Relaxed surfaces of TiTa3Sr4O12 (Im-3m)

Miller indices refer to the conventional cell with roughly a = 8.0 Å. A slab's termination, or an adsorbate's site, needn't be the most stable one. Unless it was free, the lattice is the bulk crystal's, which may come from another functional.

A (310) slab (60 O, 20 Sr, 15 Ta and 5 Ti atoms), relaxed in r2SCAN with the first 36 atoms held:
100
Lattice="8.0113 0 0 -4.0057 12.667 0 0 0 28.067" pbc="T T F"
Sr 2.003 0 12.133
Sr 6.008 0 12.133
O -2.003 6.334 12.133
Ta 0 6.334 12.133
O 2.003 6.334 12.133
Ta 4.006 6.334 12.133
O 0 1.9 12.767
O 4.006 1.899 12.771
O 0 8.234 12.767
O 4.006 8.229 12.765
Sr 2.003 3.8 13.4
Sr 6.008 3.8 13.4
O -1.998 10.134 13.4
Ta 0 10.134 13.4
O 1.998 10.134 13.4
Ti 4.006 10.134 13.4
O 0 5.702 14.029
O 4.006 5.7 14.034
O 0 12.034 14.034
O 4.006 12.038 14.035
Ta 0 1.267 14.667
O 2.003 1.267 14.667
Ta 4.006 1.267 14.667
O 6.008 1.267 14.667
Sr -2.003 7.6 14.667
Sr 2.003 7.6 14.667
O 0 3.162 15.299
O 4.006 3.167 15.3
O 0 9.5 15.3
O 4.006 9.499 15.305
Ti 0 5.067 15.934
O 2.007 5.067 15.934
Ta 4.006 5.067 15.934
O 6.004 5.067 15.934
Sr -2.003 11.4 15.934
Sr 2.003 11.4 15.934
O 0 12.483 7.881
O 4.006 12.591 7.95
Sr 2.071 1.283 8.48
Sr 5.941 1.283 8.48
O 4.006 9.655 8.845
O -2.027 7.55 8.931
O 2.027 7.55 8.931
Ta 4.006 7.705 8.888
O 0 3.093 9.011
O 4.006 3.068 9.048
Ti 0 7.648 9.038
O 0 9.595 9.131
Ta 0 11.492 9.448
Ta 4.006 11.502 9.449
Sr 2.041 4.867 9.585
Sr 5.97 4.867 9.585
O -2.006 11.534 9.676
O 2.006 11.534 9.676
O 0 6.107 10.069
O 4.006 6.182 10.057
O 4.006 0.6 10.43
O 0 0.606 10.48
Ta 0 2.543 10.859
O 1.994 2.53 10.888
Ti 4.006 2.537 10.889
O 6.017 2.53 10.888
Sr -2.013 9.18 10.967
Sr 2.013 9.18 10.967
O 0 10.814 11.536
O 4.006 10.766 11.467
O 4.006 4.332 11.735
O 0 4.3 11.767
O 4.006 0.569 16.519
O 0 0.583 16.553
O 0 6.972 16.581
O 4.006 6.98 16.567
Sr 2.012 2.548 17.213
Sr 5.999 2.548 17.213
O -2.002 8.893 17.214
O 2.002 8.893 17.214
Ta 4.006 8.878 17.223
Ta 0 8.834 17.271
O 4.006 10.802 17.724
O 0 4.232 17.767
O 4.006 4.321 17.781
O 0 10.767 17.786
Ti 4.006 0.135 18.423
O -2.014 12.642 18.44
O 2.014 12.642 18.44
Ta 0 0.134 18.555
O 4.006 1.911 19.019
Sr -2.014 6.562 19.099
Sr 2.014 6.562 19.099
O 0 8.349 19.143
O 4.006 8.393 19.12
O 0 1.86 19.335
Sr -2.012 10.312 19.493
Sr 2.012 10.312 19.493
O 2 3.781 19.624
Ta 4.006 3.84 19.612
O 6.011 3.781 19.624
Ta 0 3.878 19.602
O 0 5.6 20.271
O 4.006 5.582 20.275

A (310) slab (60 O, 20 Sr, 15 Ta and 5 Ti atoms), relaxed in r2SCAN with the first 40 atoms held:
100
Lattice="8.0113 0 0 -4.0057 12.667 0 0 0 27.438" pbc="T T F"
Sr 2.003 5.067 11.5
Sr 6.008 5.067 11.5
O -2.003 11.4 11.5
Ta 0 11.4 11.5
O 2.003 11.4 11.5
Ta 4.006 11.4 11.5
O 0 0.633 12.133
O 4.006 0.629 12.132
O 0 6.965 12.138
O 4.006 6.967 12.133
Ta 0 2.533 12.767
O 1.998 2.533 12.767
Ti 4.006 2.533 12.767
O 6.013 2.533 12.767
Sr -2.003 8.867 12.767
Sr 2.003 8.867 12.767
O 0 4.433 13.4
O 4.006 4.438 13.402
O 0 10.767 13.4
O 4.006 10.768 13.396
Sr 2.003 0 14.034
Sr 6.008 0 14.034
O -2.003 6.334 14.034
Ta 0 6.334 14.034
O 2.003 6.334 14.034
Ta 4.006 6.334 14.034
O 0 1.9 14.667
O 4.006 1.899 14.671
O 0 8.234 14.667
O 4.006 8.229 14.665
Sr 2.003 3.8 15.3
Sr 6.008 3.8 15.3
O -1.998 10.134 15.3
Ta 0 10.134 15.3
O 1.998 10.134 15.3
Ti 4.006 10.134 15.3
O 0 5.702 15.929
O 4.006 5.7 15.934
O 0 12.034 15.934
O 4.006 12.038 15.935
O 4.006 2.339 7.307
O 2.072 0.041 7.906
O 5.939 0.041 7.906
Ti 0 0.195 7.929
Ta 4.006 0.537 7.935
Sr -1.934 6.325 7.952
Sr 1.934 6.325 7.952
O 0 2.008 8.203
O 4.006 8.335 8.381
O 0 8.356 8.439
Ta 4.006 3.556 8.82
Ta 0 3.787 8.883
O 2.01 3.818 8.962
O 6.001 3.818 8.962
Sr -1.916 10.091 8.994
Sr 1.916 10.091 8.994
O 0 11.877 9.543
O 0 5.726 9.646
O 4.006 5.69 9.595
O 4.006 11.962 9.578
Ti 0 7.615 10.214
Ta 4.006 7.591 10.158
O -2.012 7.583 10.253
O 2.012 7.583 10.253
Sr 2.004 1.372 10.383
Sr 6.008 1.372 10.383
O 0 3.238 10.882
O 4.006 3.226 10.878
O 4.006 9.476 10.926
O 0 9.486 10.962
Ta 0 1.233 16.63
O 2.003 1.261 16.563
Ta 4.006 1.267 16.598
O 6.009 1.261 16.563
Sr -1.993 7.459 16.639
Sr 1.993 7.459 16.639
O 0 3.179 17.011
O 4.006 3.203 17.014
O 0 9.372 17.145
O 4.006 9.361 17.13
O 2.026 4.991 17.722
O 5.985 4.991 17.722
Ti 0 5.029 17.966
Ta 4.006 5.041 17.986
O 0 6.925 18.429
Sr -1.986 11.557 18.382
Sr 1.986 11.557 18.382
O 0 0.808 18.503
O 4.006 0.786 18.467
O 4.006 6.918 18.485
Ta 4.006 8.915 18.928
Sr 1.95 2.73 18.997
Sr 6.061 2.73 18.997
O -2.01 8.805 18.984
Ta 0 8.846 18.954
O 2.01 8.805 18.984
O 4.006 4.034 19.544
O 0 4.086 19.484
O 0 10.601 19.611
O 4.006 10.646 19.6

A (100) slab (36 O, 12 Sr, 9 Ta and 3 Ti atoms), relaxed in r2SCAN with the first 20 atoms held:
60
Lattice="8.0113 0 0 0 8.0113 0 0 0 25.4188" pbc="T T F"
O 0 0 11.715
O 4.006 0 11.71
Sr 2.003 2.003 11.71
Sr 6.008 2.003 11.71
O 0 4.006 11.71
O 4.006 4.006 11.706
Sr 2.003 6.008 11.71
Sr 6.008 6.008 11.71
Ta 0 0 13.713
O 2.003 0 13.713
Ta 4.006 0 13.713
O 6.008 0 13.713
O 0 2.003 13.713
O 4.006 1.998 13.713
Ta 0 4.006 13.713
O 1.998 4.006 13.713
Ti 4.006 4.006 13.713
O 6.013 4.006 13.713
O 0 6.008 13.713
O 4.006 6.013 13.713
O 4.006 0 7.732
O 0 4.006 7.732
O 0 0 7.76
O 4.006 4.006 7.757
Sr 1.92 1.92 7.872
Sr 6.091 1.92 7.872
Sr 1.92 6.091 7.872
Sr 6.091 6.091 7.872
Ti 0 0 9.719
O 2.005 0 9.722
Ta 4.006 0 9.673
O 6.007 0 9.722
O 0 2.005 9.722
O 4.006 1.997 9.73
Ta 0 4.006 9.673
O 1.997 4.006 9.73
Ta 4.006 4.006 9.679
O 6.014 4.006 9.73
O 0 6.007 9.722
O 4.006 6.014 9.73
O 0 0 15.709
O 4.006 0 15.723
O 0 4.006 15.723
O 4.006 4.006 15.709
Sr 1.989 1.989 15.83
Sr 6.022 1.989 15.83
Sr 1.989 6.022 15.83
Sr 6.022 6.022 15.83
Ti 0 0 17.591
Ta 4.006 0 17.631
Ta 0 4.006 17.631
Ta 4.006 4.006 17.602
O 2.019 0 17.655
O 5.992 0 17.655
O 0 2.019 17.655
O 4.006 2.01 17.679
O 2.01 4.006 17.679
O 6.001 4.006 17.679
O 0 5.992 17.655
O 4.006 6.001 17.679

A (211) slab (48 O, 16 Sr, 12 Ta and 4 Ti atoms), relaxed in r2SCAN:
80
Lattice="6.938 0 0 0 11.3297 0 0 0 28.4824" pbc="T T F"
O 5.053 9.846 7.638
Sr 3.157 8.308 7.699
O 3.1 5.916 8.05
Ta 6.531 8.779 8.168
O 5.665 7.102 8.275
O 5.669 4.36 8.532
O 6.045 0.904 8.765
Sr 0.914 5.409 9.075
Sr 1.421 0.341 9.179
Ta 4.546 5.629 9.211
Ti 5.018 10.926 9.302
O 1.212 2.962 9.416
O 1.068 8.305 9.376
O 3.27 9.899 9.851
O 3.441 1.437 10.275
Sr 5.755 2.699 10.343
O 3.586 4.321 10.386
O 3.627 7.194 10.376
Ta 2.33 2.887 10.895
O 5.93 5.806 10.854
Ta 2.345 8.529 10.986
Sr 5.853 8.385 11.249
O 5.598 11.044 11.202
O 1.016 1.459 11.678
O 1.18 9.981 11.719
O 1.275 4.309 11.914
O 1.241 7.191 11.951
Ta 0.018 0.016 12.615
Sr 3.468 0.078 12.559
Sr 3.473 5.685 12.571
Ti 6.916 5.667 12.564
O 3.51 8.759 12.618
O 3.365 2.671 12.689
O 5.705 4.249 13.301
O 5.681 7.065 13.372
O 5.83 1.413 13.512
O 5.935 9.9 13.595
O 1.295 0.04 14.134
Sr 1.119 2.877 14.142
Ta 4.621 2.861 14.171
O 1.017 5.705 14.348
Sr 1.194 8.542 14.34
Ta 4.63 8.526 14.311
O 3.316 4.235 14.887
O 3.421 7.078 14.97
O 3.57 1.4 15.111
O 3.545 9.914 15.181
O 5.886 8.336 15.794
Ti 2.335 0.003 15.918
Sr 5.777 0.02 15.911
O 5.74 3.094 15.865
Ta 2.294 5.681 15.868
Sr 5.783 5.743 15.923
O 1.072 1.526 16.532
O 1.038 9.974 16.568
O 1.132 4.316 16.763
O 1.297 7.124 16.805
Sr 3.398 2.72 17.234
O 3.652 5.379 17.28
Ta 6.906 2.864 17.497
O 3.321 0.142 17.628
Ta 6.92 8.551 17.587
O 5.624 1.529 18.106
Sr 3.496 8.364 18.139
O 5.665 9.986 18.097
O 5.81 7.102 18.207
O 5.981 4.234 18.632
O 1.244 2.64 19.107
O 1.101 8.627 19.067
Ti 4.233 5.262 19.18
Sr 0.892 6.006 19.304
Ta 4.704 11.294 19.272
Sr 1.399 11.074 19.408
O 3.206 6.569 19.717
O 3.581 10.025 19.951
O 3.585 1.437 20.207
Ta 2.719 3.114 20.314
O 6.151 0.251 20.432
Sr 6.093 2.643 20.783
O 4.198 4.181 20.845

A (411) slab (72 O, 24 Sr, 18 Ta and 6 Ti atoms), relaxed in r2SCAN with the first 44 atoms held:
120
Lattice="11.3297 0 0 -5.6649 12.017 0 0 0 26.7308" pbc="T T F"
O 1.419 2.667 11.477
O 4.249 2.67 11.478
O 7.081 2.67 11.478
O 9.91 2.667 11.477
Ti 0 4.006 11.95
Ta 5.665 4.006 11.95
Sr -2.832 10.014 11.95
Sr 2.832 10.014 11.95
O 5.665 10.016 11.945
O 0 10.013 11.954
O -1.419 5.344 12.423
O 1.419 5.344 12.423
O 4.249 5.341 12.422
O 7.081 5.341 12.422
Sr 0 0.668 12.894
O 2.832 0.668 12.894
Sr 5.665 0.668 12.894
O 8.497 0.668 12.894
Ta -2.832 6.676 12.894
Ta 2.832 6.676 12.894
O -1.416 8.011 13.366
O 1.416 8.011 13.366
O 4.245 8.008 13.365
O 7.084 8.008 13.365
O 0 3.337 13.842
Sr 2.832 3.338 13.838
O 5.665 3.34 13.834
Sr 8.497 3.338 13.838
Ta 0 9.347 13.838
Ti 5.665 9.347 13.838
O -4.245 10.685 14.311
O -1.416 10.682 14.31
O 1.416 10.682 14.31
O 4.245 10.685 14.311
Ta 2.832 0 14.782
Ta 8.497 0 14.782
O -2.832 6.008 14.782
Sr 0 6.008 14.782
O 2.832 6.008 14.782
Sr 5.665 6.008 14.782
O 1.416 1.335 15.254
O 4.245 1.332 15.253
O 7.084 1.332 15.253
O 9.914 1.335 15.254
O 5.657 3.99 7.496
O -1.54 7.191 7.584
O -1.202 4.176 7.895
Ti 5.672 5.477 8.371
Ta -0.455 5.78 8.36
Sr 2.702 11.23 8.387
Sr -2.601 11.26 8.443
O -0.018 11.603 8.379
O 5.503 11.652 8.355
O 1.33 6.656 8.616
O 4.107 6.533 8.681
O 7.209 6.536 8.706
Sr 5.664 2.009 8.952
Sr -0.257 2.115 9.027
Ta -2.615 7.79 9.049
O 8.455 1.835 9.127
O 2.886 1.959 9.114
Ta 2.742 7.887 9.104
O -4.184 9.366 9.543
O -1.424 9.326 9.61
O 4.247 9.326 9.614
O 1.459 9.352 9.61
Ta 5.677 10.628 9.936
Ti 0.008 10.649 10.009
Sr 8.48 4.581 10.131
Sr 2.693 4.676 10.112
O 5.669 4.69 10.093
O 0.095 4.79 10.078
O -4.224 11.973 10.579
O -1.468 11.964 10.637
O 1.443 11.946 10.663
O 4.23 11.952 10.673
Ta 2.815 1.353 10.921
Ta 8.488 1.305 10.959
O -2.845 7.399 11.028
O 2.857 7.452 11.036
Sr 5.714 7.506 11.02
Sr -0.006 7.43 11.145
Sr -2.83 8.598 15.575
Sr 2.943 8.595 15.595
Ta -0.014 2.692 15.745
Ti 5.615 2.693 15.734
O -0.039 8.622 15.688
O 5.641 8.641 15.712
O -1.416 4.058 16.106
O 1.383 4.1 16.053
O 4.244 4.09 16.071
O 7.037 4.103 16.095
Sr 5.573 11.336 16.506
O -2.82 11.289 16.636
O 3.001 11.333 16.65
Sr -0.169 11.477 16.731
Ta 2.861 5.381 16.771
Ta 8.491 5.353 16.799
O 1.393 6.655 17.112
O -1.33 6.584 17.228
O 4.337 6.632 17.169
O 7.084 6.716 17.158
O 0.1 2.203 17.6
O 5.597 2.175 17.559
Ti 0.068 8.155 17.566
Sr 8.101 1.843 17.677
Ta 5.808 8.254 17.665
Sr 2.695 1.867 17.751
O 4.186 9.345 18.009
O -1.491 9.379 17.967
Sr 5.654 4.604 18.236
Sr 0.055 4.684 18.3
O 8.402 4.349 18.405
O 2.754 4.368 18.385
Ta -3.217 10.169 18.383
Ta 2.36 10.158 18.364
O 1.473 11.736 18.691
O 1.206 8.793 18.963
O 6.914 8.834 19.135
O -3.592 11.817 19.068

A (210) slab (72 O, 24 Sr, 18 Ta and 6 Ti atoms), relaxed in r2SCAN with the first 40 atoms held:
120
Lattice="8.0113 0 0 0 17.9139 0 0 0 25.2588" pbc="T T F"
Ta 0 0 11.287
O 2.003 0 11.287
Ta 4.006 0 11.287
O 6.008 0 11.287
O 0 4.481 11.283
O 4.006 4.478 11.287
Ta 0 8.957 11.287
O 1.998 8.957 11.287
Ti 4.006 8.957 11.287
O 6.013 8.957 11.287
O 0 13.433 11.291
O 4.006 13.435 11.287
O 0 1.787 12.181
O 4.006 1.791 12.183
Sr 2.003 6.27 12.183
Sr 6.008 6.27 12.183
O 0 10.748 12.183
O 4.006 10.752 12.185
Sr 2.003 15.227 12.183
Sr 6.008 15.227 12.183
Ti 0 3.583 13.078
O 2.007 3.583 13.078
Ta 4.006 3.583 13.078
O 6.004 3.583 13.078
O 0 8.061 13.078
O 4.006 8.059 13.082
Ta 0 12.54 13.078
O 2.003 12.54 13.078
Ta 4.006 12.54 13.078
O 6.008 12.54 13.078
O 0 17.018 13.078
O 4.006 17.02 13.074
Sr 2.003 0.896 13.974
Sr 6.008 0.896 13.974
O 0 5.378 13.976
O 4.006 5.374 13.974
Sr 2.003 9.853 13.974
Sr 6.008 9.853 13.974
O 0 14.331 13.974
O 4.006 14.327 13.972
O 4.006 6.512 7.885
O 0 6.613 7.933
O 4.006 15.656 7.884
O 1.99 1.71 7.975
O 6.021 1.71 7.975
O 0 15.568 7.979
Ti 4.006 1.94 8.067
Ta 0 1.876 8.153
O 2.001 10.69 8.239
O 6.011 10.69 8.239
Sr 2.02 7.96 8.313
Sr 5.991 7.96 8.313
Ta 0 10.827 8.311
Ta 4.006 10.772 8.261
O 0 3.777 8.46
O 4.006 12.713 8.517
Sr 1.972 16.921 8.465
Sr 6.039 16.921 8.465
O 0 12.704 8.627
O 4.006 3.576 8.831
O 0 0.274 9.222
O 0 9.128 9.202
O 4.006 9.163 9.215
Ta 4.006 14.48 9.299
O 4.006 0.687 9.429
Ta 0 5.495 9.389
Ta 4.006 5.516 9.423
Ti 0 14.499 9.358
O 2.001 5.444 9.602
O 6.01 5.444 9.602
O 2.037 14.469 9.618
O 5.974 14.469 9.618
Sr 1.977 2.939 10.518
Sr 6.034 2.939 10.518
Sr 1.993 12.014 10.49
Sr 6.019 12.014 10.49
O 4.006 16.086 10.563
O 0 7.031 10.69
O 4.006 7.017 10.651
O 0 16.03 10.668
O 4.006 2.515 14.745
O 0 11.481 14.722
O 0 2.529 14.751
O 4.006 11.492 14.763
Ta 0 7.112 14.924
O 2.002 7.165 14.881
Ta 4.006 7.168 14.878
O 6.009 7.165 14.881
Ta 0 16.107 14.931
O 1.991 16.135 14.876
Ti 4.006 16.114 14.913
O 6.02 16.135 14.876
O 0 0.004 15.693
O 4.006 0.001 15.682
O 4.006 8.957 15.669
O 0 8.921 15.756
Sr 2.005 4.633 16.301
Sr 6.006 4.633 16.301
Sr 2.03 13.612 16.286
Sr 5.981 13.612 16.286
O 2.001 1.741 16.587
O 6.011 1.741 16.587
Ta 0 1.946 16.616
O 2.016 10.675 16.579
O 5.995 10.675 16.579
Ti 0 10.942 16.555
Ta 4.006 1.905 16.664
O 0 6.381 16.695
O 4.006 6.437 16.683
Ta 4.006 10.901 16.696
O 0 15.386 16.708
O 4.006 15.399 16.661
Sr 2.039 8.256 17.339
Sr 5.972 8.256 17.339
O 0 12.539 17.256
Sr 2.08 17.131 17.309
Sr 5.931 17.131 17.309
O 0 3.591 17.415
O 4.006 3.584 17.404
O 4.006 12.559 17.454

A (321) slab (60 O, 20 Sr, 15 Ta and 5 Ti atoms), relaxed in r2SCAN with the first 34 atoms held:
100
Lattice="6.938 0 0 -2.3127 17.3064 0 0 0 26.1056" pbc="T T F"
O 1.156 1.545 11.447
O 5.782 5.872 11.447
O 3.466 10.199 11.443
O 1.154 14.521 11.448
O 3.466 0.003 11.985
Sr 1.156 4.327 11.982
Ta 4.625 4.327 11.982
O -1.154 8.65 11.98
Ta 0 12.98 11.982
Sr 3.469 12.98 11.982
O 3.469 2.781 12.518
O 1.156 7.108 12.518
O -1.154 11.438 12.516
O 3.472 15.761 12.521
Ta 2.313 1.236 13.053
Sr 5.782 1.236 13.053
O 3.469 5.563 13.053
Sr 1.156 9.889 13.053
Ti 4.625 9.889 13.053
O -1.156 14.216 13.053
O 5.779 4.018 13.584
O 3.466 8.341 13.589
O 1.156 12.671 13.588
O -1.156 16.997 13.588
O 1.159 2.47 14.121
Ta 2.313 6.799 14.123
Sr 5.782 6.799 14.123
O 3.466 11.128 14.126
Sr 1.156 15.452 14.123
Ta 4.625 15.452 14.123
O 3.469 0.927 14.659
O 1.159 5.257 14.657
O -1.154 9.58 14.662
O 3.469 13.907 14.659
O -1.888 15.282 7.31
O 3.259 5.831 7.824
Sr 1.639 8.045 7.9
O -0.952 12.647 7.964
Ta -0.602 16.441 8.139
O 1.126 10.429 8.349
O 1.18 0.898 8.612
O 5.456 2.538 8.559
Sr 5.556 5.059 8.649
Ta 4.872 13.942 8.664
Sr 1.288 13.587 8.886
Ti 2.265 5.002 9.023
O 3.5 9.159 8.968
O -0.776 7.574 9.177
O 0.941 16.309 9.246
O 3.48 12.085 9.327
O 1.075 3.516 9.38
Sr -1.158 10.637 9.365
Ta -0.162 1.94 9.715
Ta 2.423 10.549 9.722
Sr 3.43 1.669 9.812
O 3.428 14.827 9.868
O 1.459 6.32 9.961
O 3.598 4.402 10.267
O 5.747 0.39 10.391
O -1.267 13.377 10.527
O 1.23 8.988 10.588
O 1.156 11.8 10.849
Ta -0.012 7.53 10.891
Ti 2.365 16.044 10.897
Sr 3.52 7.672 11.008
O 5.913 3.086 11.111
Sr -1.222 16.045 11.131
O 1.073 8.137 14.93
Sr -1.104 12.166 14.925
O 3.322 16.605 15.096
Ta 2.328 12.337 15.217
Ti 0.025 3.796 15.254
O 5.746 2.135 15.648
Sr 3.414 3.823 15.591
O 3.292 6.562 15.729
O 1.137 10.824 15.696
O -1.173 15.213 15.765
O 5.719 4.96 16.15
O 1.209 13.659 16.235
Sr 1.266 0.951 16.341
Ta 0.141 9.182 16.326
Ta 4.666 0.649 16.364
Sr 3.635 9.046 16.542
O 5.853 7.664 16.575
O 0.956 3.359 16.768
O 3.648 12.231 16.884
O 1.165 16.311 16.923
Ti 0.018 14.763 17.127
Sr 3.49 15.033 17.168
O 3.567 1.834 17.288
O -1.109 10.445 17.421
O 6.069 0.252 17.613
O 1.392 8.668 17.553
Ta 5.021 6.186 17.679
O 3.844 4.74 17.958
Sr 1.765 6.227 17.974
Ta 5.139 12.119 17.976
Sr 5.723 3.082 18.17
O -1.286 13.934 18.35
O 3.893 7.424 18.424

A (110) slab (96 O, 32 Sr, 24 Ta and 8 Ti atoms), relaxed in r2SCAN with the first 64 atoms held:
160
Lattice="13.2853 0 0 2.4155 13.6642 0 0 0 26.733" pbc="T T F"
Ta 0 0 11.949
Sr 6.643 0 11.949
O 1.807 0.852 11.949
Ti 3.623 1.708 11.949
Sr 10.266 1.708 11.949
O 5.439 2.564 11.949
Sr 0.604 3.416 11.949
Ta 7.247 3.416 11.949
O 9.054 4.268 11.949
Sr 4.227 5.124 11.949
Ti 10.87 5.124 11.949
O 12.686 5.98 11.949
Ta 1.208 6.832 11.949
Sr 7.85 6.832 11.949
O 3.015 7.684 11.949
Ti 4.831 8.54 11.949
Sr 11.474 8.54 11.949
O 6.647 9.396 11.949
Sr 1.812 10.248 11.949
Ta 8.454 10.248 11.949
O 10.262 11.1 11.949
Sr 5.435 11.956 11.949
Ti 12.078 11.956 11.949
O 13.893 12.812 11.949
O 4.229 0.424 13.368
O 12.681 1.281 13.365
O 7.85 2.135 13.365
O 3.018 2.992 13.368
O 11.475 3.84 13.368
O 6.643 4.697 13.365
O 1.812 5.551 13.365
O 10.265 6.408 13.368
O 5.436 7.256 13.368
O 13.889 8.113 13.365
O 9.058 8.967 13.365
O 4.226 9.824 13.368
O 12.683 10.672 13.368
O 7.85 11.529 13.365
O 3.019 12.383 13.365
O 11.472 13.24 13.368
O 6.643 0 14.781
Sr 1.812 0.854 14.781
Ta 8.454 0.854 14.781
O 10.266 1.708 14.781
Sr 5.435 2.562 14.781
Ta 12.078 2.562 14.781
O 0.604 3.416 14.781
Ta 2.416 4.27 14.781
Sr 9.058 4.27 14.781
O 4.227 5.124 14.781
Ta 6.039 5.978 14.781
Sr 12.681 5.978 14.781
O 7.85 6.832 14.781
Sr 3.019 7.686 14.781
Ta 9.662 7.686 14.781
O 11.474 8.54 14.781
Sr 6.643 9.394 14.781
Ta 13.285 9.394 14.781
O 1.812 10.248 14.781
Ta 3.623 11.102 14.781
Sr 10.266 11.102 14.781
O 5.435 11.956 14.781
Ta 7.247 12.81 14.781
Sr 13.889 12.81 14.781
Sr 1.808 0.943 7.615
Sr 10.223 11.104 7.585
O 12.627 1.386 7.69
O 12.697 10.612 7.707
O 3.052 12.337 7.749
O 11.439 13.302 7.705
O 3.024 3.105 7.772
O 9.124 8.892 7.776
Sr 13.875 12.838 7.789
O 4.141 0.478 7.899
O 7.892 11.535 7.869
O 5.326 7.661 8.315
Sr 6.833 9.527 8.91
Ta 7.235 12.842 9.019
Ta 8.499 0.707 9.128
O 10.228 1.789 9.146
Sr 5.234 2.416 9.081
Ta 12.098 2.445 9.125
Ta 2.427 4.168 9.128
Ta 9.694 7.772 9.106
Ta 13.235 9.549 9.117
O 1.846 10.16 9.123
O 6.624 0.119 9.192
O 13.848 3.511 9.168
Ta 5.966 6.178 9.21
Sr 3.021 7.758 9.223
O 11.562 8.393 9.155
Ta 3.585 11.249 9.162
O 5.447 11.825 9.191
Sr 9.061 4.302 9.34
O 4.204 5.262 9.265
O 7.842 6.786 9.257
Sr 12.642 5.948 9.357
O 11.445 3.867 10.515
O 1.775 5.575 10.544
O 13.909 8.101 10.541
O 4.226 9.712 10.464
O 12.648 1.399 10.639
O 7.867 2.184 10.552
O 6.608 4.749 10.569
O 10.294 6.396 10.578
O 12.736 10.556 10.645
O 7.79 11.523 10.626
O 4.315 0.396 10.658
O 3.022 3.133 10.651
O 9.042 8.822 10.651
O 3.044 12.232 10.689
O 11.449 13.385 10.679
O 12.845 1.048 15.924
O 1.75 5.635 15.968
O 9.015 8.946 16.041
O 4.305 9.725 16.023
O 7.921 11.414 15.956
O 5.393 7.247 16.068
O 13.837 8.101 16.102
O 12.755 10.762 16.101
O 11.571 13.216 16.083
O 6.681 4.756 16.25
O 7.856 1.968 16.331
O 10.182 6.404 16.302
O 3.157 12.223 16.371
O 2.921 3.289 16.525
O 6.852 13.648 16.701
O 11.755 3.107 16.92
Ta 10.941 4.825 17.205
Ta 3.651 1.63 17.26
Ti 15.682 13.631 17.313
O 1.846 0.902 17.438
Ti 7.188 3.357 17.361
O 9.138 4.054 17.439
O 12.655 5.689 17.378
O 3.018 7.653 17.421
O 6.637 9.314 17.41
O 10.345 11.048 17.409
O 5.406 2.567 17.45
O 13.94 12.949 17.576
Sr 10.065 1.479 17.716
Ti 1.213 6.719 17.721
Sr 7.782 7.044 17.748
Ta 4.802 8.519 17.724
Ti 8.527 10.128 17.726
Sr 0.764 3.5 17.802
Sr 4.122 5.311 17.773
Sr 5.634 11.64 17.756
Ta 12.097 11.907 17.753
Sr 9.106 13.275 17.825
Sr 11.566 8.597 18.042
Sr 14.997 9.887 18.012
O 1.909 5.355 18.669
O 5.5 7.106 18.729
O 9.172 8.768 18.687
O 4.133 9.919 18.747
O 7.859 11.466 18.704
O 13.799 7.911 18.792
O 11.37 13.303 18.77
O 12.777 10.619 18.855
